Relaxed structures from a DFT study of a free-standing (100) film of 6 cation layers cut from non-polar orthorhombic (Pbcn) HfO2; indexed on a 4.9 × 5.7 × 5.2 Å cell, at -3% biaxial strain, bare

They can include metastable forms, forms that only their symmetry keeps from distorting, and reference structures, such as a clean host or a free molecule. Many lattices were held, and may come from another functional. Learned potentials proposed many of the starting structures, and made any amorphous part.

A bulk crystal (HfO2), relaxed in r2SCAN+rVV10 with the lattice of the film's plane held:
{"group": "Pbcn", "cell": {"a": 5.037, "b": 5.537, "c": 5.048}, "sites": [["Hf", "4c", 0, 0.1979, 0.25], ["O", "8d", 0.2289, 0.0908, 0.9343]]}

A film (12 Hf and 24 O atoms), relaxed in r2SCAN+rVV10:
36
Lattice="5.0483 0 0 0 5.537 0 0 0 28.4" pbc="T T F"
O 4.703 2.688 7.006
O 0.222 5.456 7.005
Hf 4.086 1.09 8.026
Hf 0.84 3.859 8.026
O 2.414 2.564 8.817
O 2.512 5.333 8.815
O 4.981 2.249 9.48
O 4.994 5.019 9.479
Hf 1.433 1.004 10.265
Hf 3.494 3.772 10.265
O 2.601 2.206 11.409
O 2.327 4.974 11.408
O 0.188 0.786 11.868
O 4.74 3.554 11.867
Hf 3.87 1.81 12.973
Hf 1.06 4.576 12.971
O 4.993 0.218 14.201
O 2.469 0.827 14.203
O 4.993 2.987 14.199
O 2.469 3.596 14.197
Hf 1.062 1.808 15.428
Hf 3.871 4.578 15.427
O 4.742 0.786 16.533
O 0.191 3.554 16.531
O 2.329 2.205 16.992
O 2.603 4.974 16.991
Hf 3.497 1.003 18.135
Hf 1.436 3.772 18.135
O 4.997 2.25 18.92
O 4.985 5.018 18.92
O 2.516 2.563 19.584
O 2.418 5.332 19.584
Hf 0.844 1.089 20.373
Hf 4.091 3.857 20.374
O 0.225 2.685 21.395
O 4.711 5.453 21.395

A film (12 Hf and 24 O atoms), relaxed in r2SCAN+rVV10:
36
Lattice="5.0483 0 0 0 5.537 0 0 0 28.2" pbc="T T F"
O 4.834 2.057 6.984
O 0.311 4.825 6.983
Hf 4.202 0.474 8.011
Hf 0.945 3.242 8.011
O 2.533 1.934 8.757
O 2.614 4.703 8.757
O 0.072 1.653 9.467
O 0.028 4.422 9.467
Hf 1.567 0.368 10.217
Hf 3.581 3.137 10.217
O 2.879 1.442 11.289
O 2.269 4.211 11.288
O 0.377 0.274 11.913
O 4.773 3.042 11.912
Hf 4.066 1.326 12.977
Hf 1.084 4.095 12.978
O 2.602 0.034 13.827
O 2.549 2.803 13.827
O 0.077 2.549 14.374
O 0.025 5.318 14.374
Hf 1.542 1.257 15.223
Hf 3.609 4.026 15.224
O 2.901 2.31 16.289
O 2.25 5.079 16.289
O 0.357 1.14 16.913
O 4.796 3.909 16.912
Hf 4.093 2.215 17.984
Hf 1.059 4.983 17.984
O 2.598 0.931 18.734
O 2.555 3.7 18.734
O 0.011 0.649 19.443
O 0.093 3.418 19.443
Hf 1.68 2.11 20.19
Hf 3.472 4.879 20.19
O 2.311 0.525 21.217
O 2.841 3.294 21.217

A film (12 Hf and 24 O atoms), relaxed in r2SCAN+rVV10:
36
Lattice="5.0483 0 0 0 5.537 0 0 0 28.9" pbc="T T F"
O 4.256 2.258 6.985
O 1.693 1.317 7.409
Hf 0.676 2.99 7.954
Hf 3.398 1.012 8.313
O 4.554 4.701 8.717
O 2.355 2.863 9.342
O 4.839 2.064 9.524
O 2.442 0.127 9.936
Hf 3.666 3.973 10.539
Hf 1.365 1.616 10.827
O 0.468 3.51 11.56
O 3.013 2.279 11.786
O 0.422 0.606 12.251
O 3.001 4.928 12.299
Hf 3.747 1.128 13.316
Hf 1.233 4.34 13.252
O 4.941 2.552 14.269
O 2.412 3 14.345
O 2.417 0.213 14.632
O 4.936 5.302 14.555
Hf 1.223 1.637 15.584
Hf 3.757 3.962 15.649
O 2.946 2.159 16.65
O 0.477 3.374 16.602
O 0.49 0.485 17.114
O 2.993 4.792 17.341
Hf 3.89 1.149 18.073
Hf 1.143 4.329 18.361
O 4.967 2.638 18.964
O 2.315 0.701 19.376
O 4.88 5.439 19.558
O 2.03 3.6 20.184
Hf 0.875 1.752 20.587
Hf 3.201 5.312 20.946
O 4.218 1.447 21.491
O 1.732 0.506 21.915
